Relaxed structures: Fm-3m Ag(100) on P21/m Ir4Si5(001)

10 cells of Ag(100) on 4 of Ir4Si5(001), with [011] along [100]; the film is strained by +2.1% and +0.1% in the plane and −1.5% along its normal. The learned potential PET-MAD placed the film on the substrate, for up to three pairs of terminations. DFT then relaxed up to 6 Å on each side of the interface, with the rest of the substrate held and the rest of the film rigid, and the same atoms of each slab alone.

The interface (Ag60Ir32Si40), relaxed in r2SCAN+rVV10:
132
Lattice="0 5.8932 0 -14.4459 0 0 0 0 35.84" pbc="T T F"
Si -11.737 0.498 6.581
Si -8.126 0.498 6.581
Si -4.514 0.498 6.581
Si -0.903 0.498 6.581
Ir -13.544 4.96 6.937
Ir -9.932 4.96 6.937
Ir -6.321 4.96 6.937
Ir -2.71 4.96 6.937
Ir -11.739 2.453 8.003
Ir -8.128 2.453 8.003
Ir -4.516 2.453 8.003
Ir -0.905 2.453 8.003
Si -13.544 0.923 8.351
Si -9.933 0.923 8.351
Si -6.322 0.923 8.351
Si -2.71 0.923 8.351
Si -13.542 4.141 9.102
Si -9.931 4.141 9.102
Si -6.319 4.141 9.102
Si -2.708 4.141 9.102
Si -11.736 1.442 10.117
Si -8.125 1.442 10.117
Si -4.513 1.442 10.117
Si -0.902 1.442 10.117
Ir -13.543 0.126 10.686
Ir -9.932 0.126 10.686
Ir -6.32 0.126 10.686
Ir -2.709 0.126 10.686
Ir -11.739 3.705 10.729
Ir -8.128 3.705 10.729
Ir -4.516 3.705 10.729
Ir -0.905 3.705 10.729
Si -13.543 2.413 11.799
Si -9.931 2.413 11.799
Si -6.32 2.413 11.799
Si -2.709 2.413 11.799
Si -11.737 5.301 12.575
Si -8.129 5.301 12.576
Si -4.514 5.3 12.576
Si -0.904 5.301 12.574
Ir -13.543 0.7 13.472
Ir -9.935 0.7 13.479
Ir -6.321 0.696 13.461
Ir -2.707 0.7 13.478
Ir -11.732 3.054 13.487
Ir -8.134 3.052 13.49
Ir -4.508 3.052 13.489
Ir -0.908 3.055 13.486
Si -13.543 4.337 14.382
Si -9.931 4.343 14.403
Si -6.321 4.331 14.381
Si -2.71 4.343 14.401
Si -11.736 1.369 15.188
Si -8.134 1.361 15.19
Si -4.507 1.359 15.189
Si -0.907 1.373 15.186
Ir -13.549 0.057 16.207
Ir -9.96 0.061 16.239
Ir -6.321 0.068 16.195
Ir -2.679 0.061 16.236
Ir -11.724 3.589 16.24
Ir -8.111 3.585 16.244
Ir -4.533 3.584 16.242
Ir -0.919 3.59 16.24
Si -13.545 2.313 16.901
Si -2.725 2.318 16.946
Si -9.917 2.318 16.95
Si -6.322 2.303 16.982
Si -11.804 5.374 17.73
Si -0.842 5.37 17.741
Si -8.123 5.453 17.658
Si -4.514 5.451 17.654
Ag -13.549 0.735 19.148
Ag -10.37 0.738 19.213
Ag -2.317 0.731 19.195
Ag -7.796 3.41 19.177
Ag -4.867 3.416 19.175
Ag -10.714 3.517 19.177
Ag -1.95 3.51 19.175
Ag -13.556 3.572 19.172
Ag -7.693 0.664 19.729
Ag -5.002 0.672 19.709
Ag -12.13 2.105 21.224
Ag -0.546 2.099 21.219
Ag -12.112 5.1 21.174
Ag -0.567 5.101 21.166
Ag -9.277 4.978 21.328
Ag -3.405 4.982 21.315
Ag -9.29 2.182 21.379
Ag -3.387 2.176 21.369
Ag -6.335 4.919 21.441
Ag -6.337 2.211 21.489
Ag -13.564 3.615 23.237
Ag -13.563 0.64 23.266
Ag -10.709 0.636 23.3
Ag -7.812 0.628 23.312
Ag -4.863 0.628 23.314
Ag -1.97 0.634 23.297
Ag -10.747 3.602 23.323
Ag -1.933 3.602 23.315
Ag -7.836 3.59 23.403
Ag -4.836 3.589 23.401
Ag -12.117 2.116 25.334
Ag -9.228 2.116 25.334
Ag -6.339 2.116 25.334
Ag -3.45 2.116 25.334
Ag -0.56 2.116 25.334
Ag -12.117 5.063 25.334
Ag -9.228 5.063 25.334
Ag -6.339 5.063 25.334
Ag -3.45 5.063 25.334
Ag -0.56 5.063 25.334
Ag -13.565 0.642 27.353
Ag -10.676 0.642 27.353
Ag -7.787 0.642 27.353
Ag -4.897 0.642 27.353
Ag -2.008 0.642 27.353
Ag -13.565 3.588 27.353
Ag -10.676 3.588 27.353
Ag -7.787 3.588 27.353
Ag -4.897 3.588 27.353
Ag -2.008 3.588 27.353
Ag -12.121 2.117 29.327
Ag -9.232 2.117 29.327
Ag -6.343 2.117 29.327
Ag -3.454 2.117 29.327
Ag -0.565 2.117 29.327
Ag -12.121 5.064 29.327
Ag -9.232 5.064 29.327
Ag -6.343 5.064 29.327
Ag -3.454 5.064 29.327
Ag -0.565 5.064 29.327

The strained slab of Fm-3m Ag(100) alone (Ag60), relaxed in r2SCAN+rVV10:
60
Lattice="0 5.8932 0 -14.4459 0 0 0 0 23.04" pbc="T T F"
Ag -13.566 0.667 6.522
Ag -10.677 0.667 6.522
Ag -7.788 0.667 6.522
Ag -4.899 0.667 6.522
Ag -2.01 0.667 6.522
Ag -13.566 3.613 6.522
Ag -10.677 3.613 6.522
Ag -7.788 3.613 6.522
Ag -4.899 3.613 6.522
Ag -2.01 3.613 6.522
Ag -12.121 2.139 8.496
Ag -9.232 2.139 8.496
Ag -6.343 2.139 8.496
Ag -3.454 2.139 8.496
Ag -0.564 2.139 8.496
Ag -12.121 5.085 8.496
Ag -9.232 5.085 8.496
Ag -6.343 5.085 8.496
Ag -3.454 5.085 8.496
Ag -0.564 5.085 8.496
Ag -13.564 0.665 10.515
Ag -10.675 0.665 10.515
Ag -7.786 0.665 10.515
Ag -4.897 0.665 10.515
Ag -2.008 0.665 10.515
Ag -13.564 3.611 10.515
Ag -10.675 3.611 10.515
Ag -7.786 3.611 10.515
Ag -4.897 3.611 10.515
Ag -2.008 3.611 10.515
Ag -12.118 2.138 12.525
Ag -9.229 2.138 12.525
Ag -6.34 2.138 12.525
Ag -3.45 2.138 12.525
Ag -0.561 2.138 12.525
Ag -12.118 5.085 12.525
Ag -9.229 5.085 12.525
Ag -6.34 5.085 12.525
Ag -3.45 5.085 12.525
Ag -0.561 5.085 12.525
Ag -13.566 0.663 14.544
Ag -10.677 0.663 14.544
Ag -7.787 0.663 14.544
Ag -4.898 0.663 14.544
Ag -2.009 0.663 14.544
Ag -13.566 3.61 14.544
Ag -10.677 3.61 14.544
Ag -7.787 3.61 14.544
Ag -4.898 3.61 14.544
Ag -2.009 3.61 14.544
Ag -12.122 2.139 16.518
Ag -9.233 2.139 16.518
Ag -6.344 2.139 16.518
Ag -3.455 2.139 16.518
Ag -0.566 2.139 16.518
Ag -12.122 5.085 16.518
Ag -9.233 5.085 16.518
Ag -6.344 5.085 16.518
Ag -3.455 5.085 16.518
Ag -0.566 5.085 16.518

The interface (Ag60Ir32Si40), relaxed in r2SCAN+rVV10:
132
Lattice="0 5.8932 0 -14.4459 0 0 0 0 38.4" pbc="T T F"
Si -13.545 4.235 7.688
Si -9.933 4.235 7.688
Si -6.322 4.235 7.688
Si -2.71 4.235 7.688
Si -11.739 1.398 8.571
Si -8.127 1.398 8.571
Si -4.516 1.398 8.571
Si -0.904 1.398 8.571
Ir -13.546 0.121 9.223
Ir -9.935 0.121 9.223
Ir -6.324 0.121 9.223
Ir -2.712 0.121 9.223
Ir -11.738 3.676 9.157
Ir -8.126 3.676 9.157
Ir -4.515 3.676 9.157
Ir -0.903 3.676 9.157
Si -13.543 2.403 10.244
Si -9.931 2.403 10.244
Si -6.32 2.403 10.244
Si -2.708 2.403 10.244
Si -11.738 5.306 11.026
Si -8.126 5.306 11.026
Si -4.514 5.306 11.026
Si -0.903 5.306 11.026
Ir -11.738 3.052 11.939
Ir -8.126 3.052 11.939
Ir -4.515 3.052 11.939
Ir -0.903 3.052 11.939
Ir -13.545 0.7 11.962
Ir -9.934 0.7 11.962
Ir -6.322 0.7 11.962
Ir -2.711 0.7 11.962
Si -13.543 4.336 12.847
Si -9.931 4.336 12.847
Si -6.32 4.336 12.847
Si -2.709 4.336 12.847
Si -11.737 1.319 13.612
Si -8.126 1.319 13.612
Si -4.514 1.319 13.612
Si -0.903 1.319 13.612
Ir -13.543 0.008 14.695
Ir -9.95 0.014 14.697
Ir -6.32 0.017 14.725
Ir -2.69 0.014 14.698
Ir -11.733 3.575 14.731
Ir -8.114 3.582 14.727
Ir -4.527 3.583 14.727
Ir -0.907 3.575 14.731
Si -13.543 2.263 15.293
Si -9.919 2.27 15.303
Si -2.721 2.27 15.303
Si -6.32 2.262 15.361
Si -11.739 5.437 16.328
Si -0.901 5.438 16.328
Si -8.137 5.489 16.269
Si -4.504 5.49 16.268
Si -11.733 2.804 17.04
Si -0.907 2.805 17.04
Si -8.145 2.92 17.068
Si -4.495 2.922 17.068
Ir -13.543 1.227 17.409
Ir -9.885 1.298 17.449
Ir -2.756 1.301 17.451
Ir -6.319 1.523 17.594
Ir -11.786 4.683 18.532
Ir -0.852 4.684 18.532
Ir -8.306 4.844 18.481
Ir -4.336 4.846 18.481
Si -13.543 3.154 18.75
Si -9.958 3.222 18.805
Si -2.682 3.226 18.805
Si -6.32 3.615 18.786
Ag -10.563 0.848 20.292
Ag -13.538 0.892 20.288
Ag -2.066 0.851 20.294
Ag -7.709 0.868 20.429
Ag -4.919 0.87 20.429
Ag -7.766 3.725 20.942
Ag -4.867 3.726 20.942
Ag -10.654 3.906 21.025
Ag -1.979 3.906 21.025
Ag -13.539 4.022 20.98
Ag -12.121 2.332 22.702
Ag -0.512 2.331 22.701
Ag -9.16 5.423 22.726
Ag -6.316 5.363 22.706
Ag -3.471 5.424 22.725
Ag -12.075 5.501 22.736
Ag -0.557 5.5 22.737
Ag -6.316 2.249 22.767
Ag -9.229 2.278 22.752
Ag -3.404 2.28 22.753
Ag -13.539 3.893 24.671
Ag -10.655 3.877 24.672
Ag -7.762 3.851 24.694
Ag -4.87 3.851 24.694
Ag -1.976 3.877 24.673
Ag -13.539 0.949 24.766
Ag -10.654 0.929 24.771
Ag -7.76 0.895 24.774
Ag -4.872 0.895 24.774
Ag -1.978 0.929 24.771
Ag -12.094 2.393 26.733
Ag -9.205 2.393 26.733
Ag -6.316 2.393 26.733
Ag -3.427 2.393 26.733
Ag -0.537 2.393 26.733
Ag -12.094 5.34 26.733
Ag -9.205 5.34 26.733
Ag -6.316 5.34 26.733
Ag -3.427 5.34 26.733
Ag -0.537 5.34 26.733
Ag -13.542 0.919 28.753
Ag -10.653 0.919 28.753
Ag -7.764 0.919 28.753
Ag -4.875 0.919 28.753
Ag -1.985 0.919 28.753
Ag -13.542 3.865 28.753
Ag -10.653 3.865 28.753
Ag -7.764 3.865 28.753
Ag -4.875 3.865 28.753
Ag -1.985 3.865 28.753
Ag -12.098 2.394 30.727
Ag -9.209 2.394 30.727
Ag -6.32 2.394 30.727
Ag -3.431 2.394 30.727
Ag -0.542 2.394 30.727
Ag -12.098 5.341 30.727
Ag -9.209 5.341 30.727
Ag -6.32 5.341 30.727
Ag -3.431 5.341 30.727
Ag -0.542 5.341 30.727

The interface (Ag60Ir32Si40), relaxed in r2SCAN+rVV10:
132
Lattice="0 5.8932 0 -14.4459 0 0 0 0 35.84" pbc="T T F"
Ir -11.735 2.473 6.598
Ir -8.124 2.473 6.598
Ir -4.512 2.473 6.598
Ir -0.901 2.473 6.598
Si -13.54 0.921 6.684
Si -9.928 0.921 6.684
Si -6.317 0.921 6.684
Si -2.705 0.921 6.684
Si -13.536 4.216 7.4
Si -9.924 4.216 7.4
Si -6.313 4.216 7.4
Si -2.701 4.216 7.4
Si -11.732 1.401 8.56
Si -8.121 1.401 8.56
Si -4.509 1.401 8.56
Si -0.898 1.401 8.56
Ir -13.54 0.095 9.121
Ir -9.928 0.095 9.121
Ir -6.316 0.095 9.121
Ir -2.705 0.095 9.121
Ir -11.735 3.705 9.166
Ir -8.124 3.705 9.166
Ir -4.512 3.705 9.166
Ir -0.901 3.705 9.166
Si -13.54 2.422 10.189
Si -9.928 2.422 10.189
Si -6.316 2.422 10.189
Si -2.705 2.422 10.189
Si -11.736 5.288 10.98
Si -8.125 5.288 10.98
Si -4.513 5.288 10.98
Si -0.902 5.288 10.98
Ir -13.543 0.685 11.882
Ir -9.931 0.685 11.882
Ir -6.32 0.685 11.882
Ir -2.709 0.685 11.882
Ir -11.737 3.047 11.901
Ir -8.126 3.047 11.901
Ir -4.514 3.047 11.901
Ir -0.903 3.047 11.901
Si -13.549 4.327 12.781
Si -9.935 4.33 12.769
Si -6.317 4.331 12.765
Si -2.7 4.329 12.782
Si -8.126 1.321 13.546
Si -11.744 1.306 13.562
Si -4.506 1.308 13.557
Si -0.901 1.322 13.58
Ir -13.549 0.009 14.582
Ir -9.921 0.015 14.579
Ir -6.328 0.017 14.577
Ir -2.7 0.012 14.585
Ir -11.734 3.606 14.746
Ir -8.124 3.622 14.704
Ir -4.516 3.614 14.719
Ir -0.904 3.596 14.866
Si -9.919 2.273 15.213
Si -6.325 2.275 15.206
Si -13.528 2.265 15.253
Si -2.729 2.269 15.252
Si -11.671 5.448 16.299
Si -4.575 5.448 16.281
Si -8.113 5.469 16.279
Si -0.92 5.492 16.391
Si -11.692 2.683 17.022
Si -4.562 2.742 17.001
Si -8.114 2.761 16.966
Si -0.908 2.474 17.101
Ir -13.429 0.994 17.198
Ir -2.859 1.021 17.208
Ir -9.857 1.077 17.207
Ir -6.355 1.086 17.207
Ag -8.052 5.113 18.887
Ag -4.988 5.121 18.929
Ag -11.069 5.137 18.979
Ag -2.145 5.207 19.225
Ag -8.036 2.181 19.336
Ag -13.852 5.249 19.327
Ag -10.97 2.31 19.4
Ag -5.069 2.252 19.381
Ag -2.2 2.423 19.414
Ag -13.829 2.47 19.401
Ag -9.485 0.694 21.165
Ag -6.566 0.678 21.151
Ag -3.669 0.756 21.236
Ag -9.441 3.792 21.193
Ag -6.588 3.779 21.166
Ag -12.363 0.799 21.27
Ag -0.799 0.841 21.318
Ag -12.323 3.831 21.321
Ag -3.718 3.82 21.283
Ag -0.806 3.835 21.381
Ag -10.875 2.281 23.226
Ag -8.014 2.256 23.182
Ag -5.159 2.269 23.207
Ag -8.015 5.213 23.245
Ag -13.782 2.303 23.279
Ag -2.271 2.297 23.267
Ag -10.881 5.242 23.281
Ag -5.157 5.23 23.267
Ag -13.786 5.264 23.312
Ag -2.264 5.259 23.308
Ag -12.354 0.818 25.269
Ag -9.465 0.818 25.269
Ag -6.576 0.818 25.269
Ag -3.686 0.818 25.269
Ag -0.797 0.818 25.269
Ag -12.354 3.764 25.269
Ag -9.465 3.764 25.269
Ag -6.576 3.764 25.269
Ag -3.686 3.764 25.269
Ag -0.797 3.764 25.269
Ag -13.802 2.29 27.289
Ag -10.913 2.29 27.289
Ag -8.023 2.29 27.289
Ag -5.134 2.29 27.289
Ag -2.245 2.29 27.289
Ag -13.802 5.236 27.289
Ag -10.913 5.236 27.289
Ag -8.023 5.236 27.289
Ag -5.134 5.236 27.289
Ag -2.245 5.236 27.289
Ag -12.358 0.818 29.263
Ag -9.469 0.818 29.263
Ag -6.58 0.818 29.263
Ag -3.691 0.818 29.263
Ag -0.801 0.818 29.263
Ag -12.358 3.765 29.263
Ag -9.469 3.765 29.263
Ag -6.58 3.765 29.263
Ag -3.691 3.765 29.263
Ag -0.801 3.765 29.263
